Relaxed structures from a DFT study of these cases:
- a Ga dangling bond (backed by three As) with added H near the interface of HfO2 on GaAs(110)
- a Ga dangling bond (backed by three As) near the interface of HfO2 on GaAs(110)

They can include metastable forms and reference structures, such as a clean host or a free molecule. Learned potentials proposed many of the starting structures, and made any amorphous part.

A periodic cell (As48Ga48H4Hf39O78, charge -2), relaxed in r2SCAN:
217
Lattice="11.3358 0 0 0 12.0234 0 -0.0142 0.5917 27.5038" pbc="T T T"
As 7.067 0.115 0.001
Ga 8.215 2.283 0.103
As 1.27 0.113 0.288
As 6.903 4.386 0.286
Ga 2.864 2.048 0.433
As 1.364 4.039 0.449
Ga 8.706 10.38 0.496
Ga 8.521 6.16 0.643
As 7.362 8.316 0.65
Ga 2.666 10.155 0.572
As 1.292 8.087 0.718
Ga 2.64 6.043 0.803
Ga 5.881 0.178 2.207
As 9.84 2.174 2.189
Ga 0.051 0.229 2.384
As 4.339 2.112 2.409
Ga 5.693 4.173 2.419
As 4.342 10.232 2.354
Ga 0.009 4.074 2.464
As 4.346 6.204 2.498
Ga 5.731 8.23 2.503
As 9.986 6.129 2.563
As 9.991 10.249 2.557
Ga 11.282 8.196 2.708
Ga 8.56 2.145 4.311
As 1.48 0.198 4.384
As 7.125 0.153 4.35
Ga 2.967 2.145 4.437
As 1.508 4.135 4.409
As 7.121 4.136 4.418
Ga 2.917 10.223 4.393
Ga 8.523 6.137 4.514
Ga 2.898 6.172 4.493
As 7.15 8.178 4.486
Ga 8.544 10.204 4.517
As 1.51 8.195 4.551
As 9.982 2.156 6.335
Ga 5.746 0.149 6.381
Ga 0.08 0.163 6.404
Ga 0.089 4.146 6.41
As 4.313 10.179 6.409
As 4.33 2.146 6.457
Ga 5.738 4.149 6.451
As 4.326 6.158 6.484
As 10.002 6.154 6.463
Ga 0.081 8.169 6.544
Ga 5.729 8.173 6.476
As 10.003 10.173 6.486
Ga 8.583 2.153 8.375
As 1.517 4.154 8.394
As 7.162 4.151 8.438
Ga 2.907 10.175 8.437
As 1.482 12.167 8.399
As 7.188 12.151 8.356
Ga 2.911 2.132 8.46
Ga 8.588 6.15 8.472
Ga 2.938 6.151 8.523
As 1.511 8.147 8.524
As 7.168 8.157 8.452
Ga 8.609 10.147 8.516
As 10.038 2.156 10.342
As 4.336 2.12 10.442
Ga 0.123 4.152 10.394
As 4.315 10.159 10.425
Ga 0.095 12.157 10.43
Ga 5.774 12.154 10.353
Ga 5.737 4.124 10.458
As 9.988 6.131 10.471
As 4.347 6.152 10.538
Ga 5.742 8.176 10.451
As 10.043 10.124 10.516
Ga 0.106 8.11 10.553
As 7.37 12.163 12.218
Ga 8.71 2.207 12.402
As 1.574 4.117 12.352
Ga 8.43 6.164 12.394
Ga 2.827 10.172 12.419
As 1.448 12.155 12.424
Ga 2.947 2.046 12.493
As 7.141 4.101 12.456
As 7.106 8.207 12.456
As 1.509 8.075 12.579
Ga 8.672 10.111 12.588
Ga 2.994 6.101 12.65
Ga 5.744 12.059 13.931
Ga 0.003 4.326 14.199
As 10.34 2.051 14.266
As 9.717 6.141 14.434
Ga 11.171 8.139 14.425
As 4.198 10.194 14.387
As 4.36 2.008 14.5
Ga 5.696 4.122 14.482
Ga 5.682 8.211 14.481
As 10.044 10.249 14.647
As 4.329 6.149 14.742
Ga 0.699 11.928 14.887
H 9.268 2.204 15.344
O 1.166 5.059 15.431
O 6.619 11.687 15.546
H 6.634 8.421 15.698
O 6.957 4.134 15.955
O 0.368 8.002 16.353
Hf 4.21 11.982 16.557
Hf 8.263 5.63 16.724
O 10.993 0.844 16.836
Hf 1.49 6.262 16.843
O 8.609 7.947 17.215
Hf 10.174 9.142 17.268
O 5.767 1.221 17.396
O 8.913 3.85 17.361
O 6.478 6.332 17.437
Hf 7.108 11.629 17.393
O 3.01 1.277 17.457
O 2.695 10.813 17.546
Hf 6.86 2.89 17.633
O 3.192 7.523 17.615
O 5.298 10.539 17.7
Hf 10.293 2.412 17.796
O 2.828 4.957 17.761
O 8.868 10.684 17.821
O 8.425 1.356 17.915
O 5.037 3.818 17.875
Hf 4.58 5.98 18.009
Hf 1.174 12.288 17.983
O 0.144 5.52 18.052
O 1.033 2.528 18.269
Hf 3.158 3.058 18.415
Hf 3.656 9.348 18.455
O 8.671 6.004 18.746
O 11.312 10.502 18.658
Hf 7.38 7.605 18.922
O 10.612 7.989 19.044
O 5.228 7.773 19.245
O 10.773 1.031 19.343
O 7.146 11.805 19.536
Hf 9.241 11.794 19.556
O 7.094 3.289 19.689
Hf 10.493 5.99 19.652
O 10.39 3.543 19.77
O 2.092 9.118 19.856
O 7.627 9.281 19.93
O 1.909 0.7 19.977
O 4.843 5.25 20.005
O 4.321 2.156 20.062
O 2.234 3.769 20.104
O 4.173 10.389 20.215
Hf 0.093 9.247 20.333
Hf 0.696 2.419 20.48
Hf 6.234 10.498 20.694
O 7.192 6.838 20.834
O 8.809 1.301 21.035
Hf 8.723 3.436 20.957
Hf 5.481 3.482 20.983
O 0.619 6.379 21.072
O 10.03 10.664 21.072
Hf 3.443 0.605 21.234
O 9.338 5.343 21.242
Hf 5.208 6.828 21.252
O 3.231 7.095 21.457
Hf 2.227 5.18 21.579
O 10.001 8.077 21.673
Hf 3.062 9.187 21.717
O 5.366 12.116 21.666
O 5.23 8.847 21.896
O 0.119 1.296 22.137
O 0.866 3.718 22.171
O 7.168 4.363 22.156
O 1.077 8.96 22.219
O 4.064 4.295 22.282
O 7.481 10.873 22.397
O 2.853 1.876 22.599
Hf 8.124 6.297 22.584
O 2.999 11.07 22.571
O 5.893 2.336 22.74
Hf 9.154 9.611 22.727
Hf 9.613 0.924 22.873
O 9.292 3.033 22.888
Hf 0.164 7.28 23.041
O 5.819 6.531 23.192
O 7.699 8.295 23.343
O 1.745 5.93 23.402
Hf 6.218 12.296 23.437
O 9.953 6.09 23.621
Hf 0.901 2.433 23.777
O 10.001 11.166 23.802
Hf 5.76 8.674 23.916
O 3.489 8.836 23.94
Hf 4.183 3.053 23.981
Hf 7.551 3.206 24.017
O 7.873 1.166 24.082
O 10.211 8.628 24.183
O 5.486 10.621 24.327
O 4.542 0.971 24.521
O 7.769 5.355 24.497
Hf 3.368 11.394 24.551
O 10.664 1.471 24.655
O 1.679 12.464 24.671
O 3.968 5.058 24.802
O 2.386 3.231 24.866
O 0.145 4.252 24.926
O 5.881 3.558 25.041
Hf 5.778 5.711 25.193
O 0.85 7.304 25.176
Hf 1.997 5.273 25.295
O 0.939 9.895 25.327
Hf 9.773 5.117 25.367
Hf 11.267 11.693 25.394
O 5.648 7.649 25.576
Hf 2.527 8.553 25.661
O 8.784 3.395 25.792
Hf 10.714 8.592 26.073
O 3.397 10.323 26.309
O 3.091 6.788 26.423
O 9.734 6.795 26.573
O 10 10.451 26.609
H 3.901 2.621 26.781
H 6.452 8.86 26.953

A periodic cell (As48Ga48H4Hf39O78, charge -1, net moment 1 μB), relaxed in r2SCAN:
217
Lattice="11.3358 0 0 0 12.0234 0 -0.0142 0.5917 27.5038" pbc="T T T"
As 7.058 0.117 -0.002
Ga 8.214 2.278 0.111
As 1.263 0.112 0.293
As 6.901 4.381 0.289
Ga 2.852 2.05 0.436
As 1.344 4.04 0.445
Ga 8.699 10.381 0.492
Ga 8.511 6.165 0.64
Ga 2.663 10.155 0.578
As 1.292 8.086 0.722
As 7.35 8.321 0.651
Ga 2.632 6.037 0.807
Ga 5.864 0.182 2.203
As 9.827 2.176 2.193
Ga 0.034 0.23 2.385
As 4.321 2.116 2.412
Ga 5.677 4.175 2.417
As 4.328 10.236 2.364
Ga 11.326 4.08 2.464
As 4.333 6.206 2.503
Ga 5.715 8.234 2.502
As 9.969 6.135 2.564
As 9.975 10.252 2.557
Ga 11.266 8.2 2.705
Ga 8.535 2.15 4.308
As 1.459 0.204 4.39
As 7.102 0.16 4.35
Ga 2.943 2.152 4.439
As 1.486 4.143 4.41
As 7.1 4.141 4.419
Ga 2.893 10.229 4.396
Ga 8.498 6.144 4.511
Ga 2.876 6.178 4.492
As 7.127 8.184 4.49
Ga 8.519 10.21 4.51
As 1.489 8.201 4.553
As 9.953 2.164 6.335
Ga 0.05 0.172 6.404
Ga 5.716 0.158 6.377
Ga 0.056 4.155 6.404
Ga 5.709 4.158 6.448
As 4.285 10.189 6.416
As 4.303 2.155 6.462
As 4.3 6.167 6.486
As 9.97 6.163 6.464
Ga 0.048 8.178 6.537
Ga 5.7 8.184 6.474
As 9.973 10.183 6.483
Ga 8.546 2.165 8.365
As 1.482 4.163 8.39
As 7.125 4.163 8.442
Ga 2.87 10.186 8.435
As 1.448 12.179 8.406
As 7.152 12.163 8.36
Ga 2.877 2.144 8.46
Ga 2.897 6.162 8.511
Ga 8.55 6.164 8.466
As 1.477 8.159 8.518
As 7.131 8.173 8.459
Ga 8.575 10.161 8.505
As 10 2.172 10.338
Ga 5.722 12.164 10.345
Ga 5.686 4.144 10.45
Ga 0.087 4.168 10.383
Ga 5.691 8.191 10.446
As 4.261 10.176 10.439
Ga 0.063 12.179 10.439
As 4.291 2.133 10.455
As 9.956 6.147 10.465
As 4.299 6.169 10.531
Ga 0.075 8.122 10.542
As 10.017 10.139 10.506
As 7.313 12.162 12.216
Ga 8.597 2.224 12.333
As 1.547 4.138 12.343
Ga 8.405 6.177 12.382
Ga 2.785 10.185 12.445
Ga 2.93 2.084 12.525
As 7.083 4.135 12.453
As 7.052 8.202 12.454
Ga 8.605 10.101 12.527
As 1.421 12.187 12.456
As 1.478 8.093 12.576
Ga 2.978 6.119 12.653
Ga 5.695 12.075 13.932
As 10.194 2.155 14.221
Ga -0.002 4.387 14.18
As 9.698 6.171 14.423
Ga 11.168 8.159 14.422
As 4.159 10.213 14.403
As 4.34 2.032 14.533
Ga 5.69 4.137 14.511
Ga 5.654 8.232 14.498
As 9.88 10.199 14.66
Ga 0.196 12.063 14.689
As 4.308 6.164 14.753
H 9.178 2.218 15.353
O 1.155 5.032 15.448
O 6.517 11.69 15.589
H 6.607 8.454 15.715
O 6.992 4.127 15.96
O 0.384 8.005 16.336
Hf 4.305 11.965 16.591
O 11.235 0.817 16.723
Hf 8.301 5.616 16.733
Hf 1.531 6.255 16.835
O 8.64 7.921 17.218
O 8.996 3.828 17.336
Hf 10.21 9.103 17.305
O 5.82 1.216 17.45
O 6.509 6.317 17.437
Hf 7.171 11.619 17.402
O 3.044 1.237 17.469
O 2.706 10.791 17.503
Hf 6.901 2.884 17.637
O 3.215 7.513 17.627
Hf 10.354 2.363 17.741
O 2.864 4.942 17.746
O 5.334 10.531 17.75
O 8.496 1.325 17.833
O 8.927 10.674 17.824
O 5.073 3.806 17.87
Hf 4.613 5.968 18.016
O 0.199 5.535 18.063
Hf 1.248 12.243 18.08
O 1.074 2.513 18.283
Hf 3.189 3.047 18.412
Hf 3.675 9.33 18.467
O 8.698 5.978 18.749
O 0.023 10.47 18.68
Hf 7.404 7.589 18.927
O 10.62 7.971 19.056
O 5.255 7.77 19.241
O 10.805 0.993 19.273
O 7.195 11.804 19.522
Hf 9.281 11.756 19.587
O 7.13 3.262 19.683
O 10.409 3.515 19.736
Hf 10.523 5.967 19.656
O 2.121 9.104 19.863
O 7.658 9.284 19.905
O 1.923 0.688 20.014
O 4.886 5.246 19.999
O 4.338 2.152 20.061
O 2.263 3.77 20.101
O 4.188 10.381 20.222
Hf 0.126 9.207 20.364
Hf 0.716 2.435 20.478
Hf 6.256 10.489 20.678
O 7.225 6.836 20.836
O 8.867 1.283 21.016
Hf 8.754 3.422 20.954
Hf 5.509 3.474 20.985
O 0.647 6.391 21.068
O 10.078 10.641 21.087
O 9.375 5.322 21.246
Hf 3.476 0.608 21.26
Hf 5.238 6.817 21.263
O 3.263 7.089 21.456
Hf 2.253 5.186 21.581
O 10.024 8.065 21.687
Hf 3.095 9.182 21.734
O 5.4 12.112 21.65
O 5.264 8.842 21.893
O 0.144 1.3 22.125
O 7.196 4.354 22.146
O 0.88 3.722 22.158
O 1.11 8.947 22.233
O 4.094 4.298 22.275
O 7.507 10.862 22.378
O 2.875 1.885 22.606
Hf 8.154 6.286 22.59
O 3.033 11.07 22.582
O 5.913 2.328 22.732
Hf 9.176 9.599 22.744
Hf 9.643 0.915 22.878
O 9.312 3.019 22.881
Hf 0.185 7.271 23.063
O 5.848 6.523 23.194
O 1.769 5.922 23.403
O 7.724 8.284 23.351
Hf 6.242 12.286 23.432
O 9.976 6.077 23.628
Hf 0.92 2.436 23.777
O 10.018 11.159 23.808
Hf 5.782 8.665 23.922
O 3.514 8.825 23.944
Hf 4.206 3.054 23.982
Hf 7.577 3.198 24.021
O 7.895 1.155 24.074
O 10.236 8.62 24.192
O 5.513 10.614 24.326
O 4.569 0.968 24.514
O 7.793 5.345 24.497
O 10.688 1.465 24.647
Hf 3.391 11.397 24.567
O 1.701 12.462 24.676
O 3.991 5.056 24.806
O 2.407 3.231 24.863
O 0.165 4.243 24.917
O 5.904 3.549 25.038
Hf 5.802 5.701 25.204
O 0.867 7.295 25.182
Hf 2.018 5.269 25.303
O 0.954 9.891 25.333
Hf 9.795 5.108 25.381
Hf 11.288 11.687 25.404
O 5.666 7.64 25.578
Hf 2.543 8.549 25.668
O 8.802 3.387 25.795
Hf 10.726 8.588 26.089
O 3.412 10.319 26.318
O 3.104 6.783 26.43
O 9.738 6.795 26.577
O 10.008 10.446 26.612
H 3.894 2.623 26.787
H 6.438 8.873 26.957

A periodic cell (As48Ga48H4Hf39O78, charge -2), relaxed in HSE06:
217
Lattice="11.3358 0 0 0 12.0234 0 -0.0142 0.5917 27.5038" pbc="T T T"
As 7.067 0.111 0.005
Ga 8.215 2.279 0.102
As 1.267 0.107 0.29
As 6.905 4.382 0.285
Ga 2.863 2.04 0.433
As 1.368 4.032 0.453
Ga 8.706 10.373 0.487
Ga 8.526 6.154 0.645
As 7.359 8.307 0.649
Ga 2.665 10.152 0.571
As 1.291 8.082 0.722
Ga 2.642 6.038 0.8
Ga 5.883 0.173 2.207
As 9.835 2.171 2.184
Ga 0.044 0.225 2.383
As 4.339 2.105 2.408
Ga 5.692 4.167 2.415
As 4.34 10.229 2.354
Ga 0.009 4.068 2.464
As 4.347 6.2 2.499
Ga 5.73 8.227 2.502
As 9.989 6.123 2.565
As 9.985 10.244 2.554
Ga 11.278 8.194 2.712
Ga 8.559 2.142 4.309
As 1.476 0.194 4.382
As 7.123 0.15 4.351
Ga 2.966 2.14 4.436
As 1.508 4.13 4.407
As 7.119 4.132 4.416
Ga 2.916 10.221 4.391
Ga 8.521 6.133 4.514
Ga 2.896 6.167 4.491
As 7.149 8.174 4.485
Ga 8.541 10.201 4.517
As 1.511 8.192 4.551
As 9.98 2.154 6.333
Ga 5.744 0.146 6.382
Ga 0.077 0.16 6.403
Ga 0.089 4.142 6.409
Ga 5.735 4.145 6.45
As 4.311 10.176 6.408
As 4.328 2.142 6.456
As 4.324 6.154 6.483
As 10.001 6.151 6.461
Ga 0.08 8.166 6.543
Ga 5.726 8.17 6.473
As 10.001 10.17 6.485
Ga 8.58 2.152 8.373
As 7.159 4.149 8.437
As 1.517 4.152 8.393
As 7.167 8.154 8.449
Ga 2.906 10.173 8.435
As 7.187 12.148 8.357
As 1.48 12.164 8.398
Ga 2.91 2.13 8.461
Ga 2.938 6.149 8.524
Ga 8.586 6.147 8.468
As 1.511 8.144 8.523
Ga 8.607 10.144 8.515
As 10.033 2.157 10.339
As 4.338 2.118 10.442
Ga 0.121 4.152 10.392
Ga 5.743 8.176 10.449
As 4.316 10.157 10.423
Ga 0.085 12.156 10.423
Ga 5.777 12.151 10.359
Ga 5.738 4.122 10.46
As 9.984 6.128 10.468
As 4.348 6.151 10.538
Ga 0.102 8.106 10.549
As 10.04 10.12 10.514
As 7.377 12.162 12.223
As 1.574 4.118 12.348
Ga 8.716 2.209 12.407
Ga 8.428 6.163 12.393
Ga 2.818 10.166 12.409
As 1.448 12.156 12.41
Ga 2.944 2.05 12.488
As 7.141 4.098 12.46
As 7.106 8.208 12.455
Ga 2.994 6.101 12.647
As 1.503 8.071 12.575
Ga 8.677 10.107 12.591
Ga 5.73 12.058 13.919
Ga 0.008 4.324 14.201
As 10.354 2.044 14.26
As 9.722 6.141 14.427
Ga 11.173 8.14 14.428
As 4.185 10.196 14.378
As 4.358 2.009 14.492
Ga 5.696 4.121 14.488
Ga 5.674 8.216 14.477
As 10.058 10.258 14.642
As 4.326 6.151 14.738
Ga 0.732 11.923 14.874
H 9.282 2.201 15.337
O 1.156 5.061 15.44
O 6.525 11.691 15.579
H 6.631 8.422 15.698
O 6.951 4.137 15.965
O 0.367 8.005 16.351
Hf 4.224 11.985 16.555
Hf 8.261 5.628 16.722
O 11.01 0.866 16.835
Hf 1.499 6.268 16.841
O 8.609 7.945 17.212
Hf 10.17 9.141 17.269
O 5.773 1.229 17.421
O 8.91 3.847 17.36
O 6.482 6.332 17.444
Hf 7.101 11.632 17.408
O 3.018 1.286 17.453
O 2.701 10.825 17.549
Hf 6.861 2.893 17.645
O 3.197 7.525 17.623
O 5.294 10.545 17.724
Hf 10.296 2.415 17.797
O 2.839 4.959 17.752
O 8.861 10.683 17.813
O 8.432 1.354 17.916
O 5.043 3.825 17.894
Hf 4.583 5.98 18.013
Hf 1.186 12.308 17.981
O 0.165 5.542 18.068
O 1.041 2.533 18.275
Hf 3.16 3.063 18.419
Hf 3.65 9.356 18.459
O 8.68 6.004 18.737
O 11.292 10.513 18.663
Hf 7.385 7.599 18.918
O 10.609 7.997 19.049
O 5.23 7.766 19.245
O 10.785 1.041 19.339
O 7.164 11.797 19.536
Hf 9.258 11.797 19.545
O 7.096 3.285 19.7
Hf 10.497 5.995 19.654
O 10.392 3.548 19.769
O 2.087 9.133 19.861
O 7.607 9.275 19.923
O 1.918 0.717 19.977
O 4.838 5.256 20.016
O 4.316 2.167 20.072
O 2.232 3.782 20.102
O 4.173 10.38 20.221
Hf 0.089 9.254 20.338
Hf 0.7 2.429 20.476
Hf 6.233 10.497 20.691
O 7.192 6.832 20.831
O 8.826 1.303 21.033
Hf 8.725 3.437 20.958
Hf 5.479 3.491 20.989
O 0.618 6.374 21.081
O 10.022 10.665 21.07
Hf 3.446 0.613 21.238
O 9.333 5.346 21.24
Hf 5.21 6.844 21.242
O 3.235 7.1 21.46
Hf 2.233 5.182 21.588
O 10.01 8.089 21.673
Hf 3.057 9.191 21.722
O 5.368 12.121 21.658
O 5.226 8.852 21.901
O 0.124 1.306 22.133
O 0.883 3.714 22.174
O 7.17 4.357 22.156
O 1.077 8.96 22.217
O 4.063 4.287 22.289
O 7.47 10.863 22.397
O 2.856 1.873 22.612
Hf 8.117 6.293 22.585
O 3.002 11.077 22.565
O 5.891 2.337 22.745
Hf 9.153 9.615 22.728
Hf 9.621 0.934 22.874
O 9.286 3.033 22.889
Hf 0.159 7.281 23.038
O 5.824 6.539 23.186
O 7.702 8.295 23.339
O 1.745 5.939 23.403
Hf 6.219 12.296 23.43
O 9.944 6.098 23.622
Hf 0.92 2.421 23.772
O 9.996 11.172 23.798
Hf 5.765 8.677 23.913
Hf 4.185 3.048 23.987
Hf 7.55 3.204 24.018
O 3.487 8.868 23.951
O 7.873 1.166 24.072
O 10.21 8.632 24.181
O 5.49 10.624 24.327
O 4.548 0.964 24.515
O 7.768 5.349 24.492
Hf 3.379 11.383 24.547
O 10.678 1.468 24.647
O 1.683 12.448 24.674
O 3.968 5.056 24.805
O 2.387 3.235 24.868
O 0.148 4.262 24.929
O 5.882 3.564 25.039
Hf 5.776 5.711 25.185
O 0.846 7.309 25.175
Hf 1.995 5.272 25.292
O 0.93 9.889 25.338
Hf 9.772 5.118 25.362
Hf 11.269 11.688 25.391
O 5.655 7.649 25.567
Hf 2.517 8.554 25.667
O 8.784 3.399 25.794
Hf 10.711 8.588 26.069
O 3.39 10.323 26.311
O 3.083 6.788 26.42
O 9.731 6.79 26.573
O 9.996 10.448 26.604
H 3.906 2.605 26.78
H 6.453 8.823 26.951

A periodic cell (As48Ga48H4Hf39O78, charge -1, net moment 1 μB), relaxed in HSE06:
217
Lattice="11.3358 0 0 0 12.0234 0 -0.0142 0.5917 27.5038" pbc="T T T"
As 7.059 0.113 0.002
Ga 8.213 2.276 0.109
As 1.261 0.107 0.295
As 6.904 4.38 0.287
Ga 2.852 2.042 0.435
As 1.351 4.035 0.449
Ga 8.701 10.374 0.483
Ga 8.517 6.159 0.643
Ga 2.664 10.153 0.577
As 1.293 8.081 0.726
As 7.35 8.312 0.651
Ga 2.637 6.033 0.804
Ga 5.868 0.178 2.203
As 9.824 2.174 2.188
Ga 0.03 0.227 2.385
As 4.323 2.11 2.412
Ga 5.677 4.17 2.415
As 4.329 10.235 2.363
Ga 11.328 4.075 2.464
As 4.335 6.203 2.503
Ga 5.716 8.232 2.502
As 9.974 6.13 2.567
As 9.972 10.247 2.554
Ga 11.265 8.197 2.71
Ga 8.537 2.148 4.306
As 1.457 0.201 4.388
As 7.103 0.157 4.35
Ga 2.945 2.148 4.438
As 1.488 4.138 4.409
As 7.101 4.138 4.417
Ga 2.895 10.228 4.394
Ga 8.499 6.141 4.511
Ga 2.877 6.174 4.49
As 7.128 8.181 4.489
Ga 8.519 10.207 4.511
As 1.492 8.198 4.553
As 9.953 2.163 6.333
Ga 0.05 0.17 6.402
Ga 5.718 0.155 6.377
Ga 0.058 4.152 6.403
Ga 5.711 4.155 6.446
As 4.286 10.187 6.415
As 4.304 2.152 6.462
As 4.301 6.164 6.485
As 9.973 6.16 6.463
Ga 0.05 8.175 6.537
Ga 5.701 8.181 6.473
As 9.975 10.18 6.482
Ga 8.547 2.163 8.362
As 1.486 4.161 8.388
As 7.126 4.161 8.442
Ga 2.873 10.184 8.435
As 1.45 12.177 8.404
As 7.154 12.16 8.359
Ga 2.879 2.141 8.46
Ga 2.902 6.16 8.512
Ga 8.551 6.161 8.464
As 1.48 8.156 8.518
As 7.134 8.17 8.456
Ga 8.576 10.159 8.504
As 10.002 2.173 10.334
Ga 5.726 12.162 10.346
Ga 0.09 4.168 10.381
Ga 5.694 8.19 10.444
As 4.263 10.175 10.439
Ga 0.06 12.177 10.432
As 4.294 2.131 10.454
Ga 5.688 4.142 10.451
As 9.957 6.144 10.464
As 4.302 6.168 10.532
Ga 0.078 8.119 10.541
As 10.019 10.136 10.504
As 7.324 12.16 12.213
Ga 8.602 2.227 12.333
As 1.552 4.137 12.339
Ga 8.406 6.176 12.381
Ga 2.784 10.182 12.442
As 1.424 12.186 12.444
Ga 2.933 2.083 12.524
As 7.084 4.133 12.457
As 7.054 8.201 12.454
Ga 8.61 10.095 12.526
As 1.478 8.089 12.575
Ga 2.981 6.119 12.654
Ga 5.702 12.07 13.928
As 10.205 2.157 14.216
Ga 0.009 4.39 14.18
As 9.704 6.172 14.419
Ga 11.175 8.16 14.425
As 4.16 10.217 14.399
As 4.348 2.026 14.525
Ga 5.691 4.137 14.516
Ga 5.652 8.234 14.497
As 9.887 10.202 14.655
Ga 0.208 12.06 14.669
As 4.306 6.165 14.754
H 9.191 2.22 15.35
O 1.152 5.038 15.452
O 6.487 11.693 15.605
H 6.61 8.45 15.716
O 6.983 4.128 15.971
O 0.384 8.01 16.336
Hf 4.305 11.973 16.591
O 11.238 0.836 16.728
Hf 8.297 5.613 16.732
Hf 1.537 6.261 16.834
O 8.638 7.919 17.216
O 8.985 3.823 17.338
Hf 10.205 9.102 17.308
O 6.511 6.316 17.444
Hf 7.165 11.62 17.41
O 3.043 1.249 17.467
O 5.822 1.217 17.458
O 2.706 10.805 17.507
Hf 6.898 2.884 17.646
O 3.217 7.517 17.633
Hf 10.353 2.364 17.744
O 2.87 4.946 17.739
O 8.497 1.322 17.837
O 5.325 10.539 17.755
O 8.919 10.67 17.823
O 5.074 3.81 17.887
Hf 4.614 5.969 18.017
O 0.212 5.556 18.072
Hf 1.25 12.261 18.08
O 1.074 2.517 18.29
Hf 3.186 3.054 18.417
Hf 3.668 9.339 18.468
O 8.704 5.979 18.741
O 0.006 10.48 18.684
Hf 7.406 7.583 18.924
O 10.617 7.979 19.061
O 5.254 7.763 19.241
O 10.81 1.002 19.273
O 7.206 11.796 19.522
Hf 9.289 11.762 19.579
O 7.128 3.259 19.691
O 10.409 3.521 19.738
Hf 10.524 5.971 19.658
O 2.116 9.118 19.867
O 7.635 9.277 19.9
O 1.928 0.705 20.015
O 4.879 5.251 20.008
O 4.33 2.163 20.07
O 2.257 3.782 20.099
O 4.191 10.371 20.222
Hf 0.12 9.216 20.367
Hf 0.716 2.443 20.477
Hf 6.254 10.488 20.679
O 7.222 6.831 20.833
O 8.877 1.286 21.016
Hf 8.752 3.424 20.954
Hf 5.504 3.482 20.99
O 0.643 6.384 21.075
O 10.067 10.642 21.084
O 9.366 5.326 21.243
Hf 3.476 0.616 21.264
Hf 5.237 6.832 21.253
O 3.264 7.093 21.459
Hf 2.254 5.186 21.59
O 5.398 12.115 21.645
O 10.032 8.079 21.686
Hf 3.089 9.185 21.736
O 5.256 8.846 21.897
O 0.144 1.31 22.124
O 7.193 4.349 22.145
O 0.894 3.717 22.162
O 1.109 8.947 22.23
O 4.09 4.291 22.281
O 7.495 10.855 22.38
O 2.875 1.883 22.618
Hf 8.144 6.283 22.591
O 3.033 11.075 22.574
O 5.908 2.33 22.738
Hf 9.174 9.603 22.745
Hf 9.647 0.925 22.881
O 9.302 3.02 22.881
Hf 0.178 7.272 23.059
O 5.85 6.53 23.187
O 7.723 8.285 23.345
O 1.765 5.931 23.405
Hf 6.24 12.287 23.427
O 9.964 6.085 23.628
Hf 0.934 2.425 23.774
O 10.012 11.165 23.805
Hf 5.784 8.668 23.919
Hf 4.205 3.05 23.988
Hf 7.572 3.197 24.022
O 3.509 8.857 23.954
O 7.892 1.157 24.065
O 10.232 8.623 24.189
O 5.514 10.618 24.325
O 4.571 0.961 24.508
O 7.789 5.339 24.492
O 10.698 1.462 24.642
Hf 3.399 11.384 24.562
O 1.702 12.446 24.678
O 3.988 5.053 24.807
O 2.406 3.234 24.866
O 0.165 4.253 24.921
O 5.902 3.556 25.036
Hf 5.797 5.702 25.196
O 0.862 7.3 25.181
Hf 2.013 5.268 25.3
O 0.945 9.884 25.343
Hf 9.792 5.109 25.376
Hf 11.289 11.683 25.402
O 5.673 7.639 25.568
Hf 2.532 8.55 25.674
O 8.799 3.392 25.796
Hf 10.723 8.585 26.085
O 3.404 10.319 26.318
O 3.095 6.784 26.427
O 9.735 6.79 26.577
O 10.004 10.443 26.606
H 3.901 2.608 26.786
H 6.443 8.835 26.955
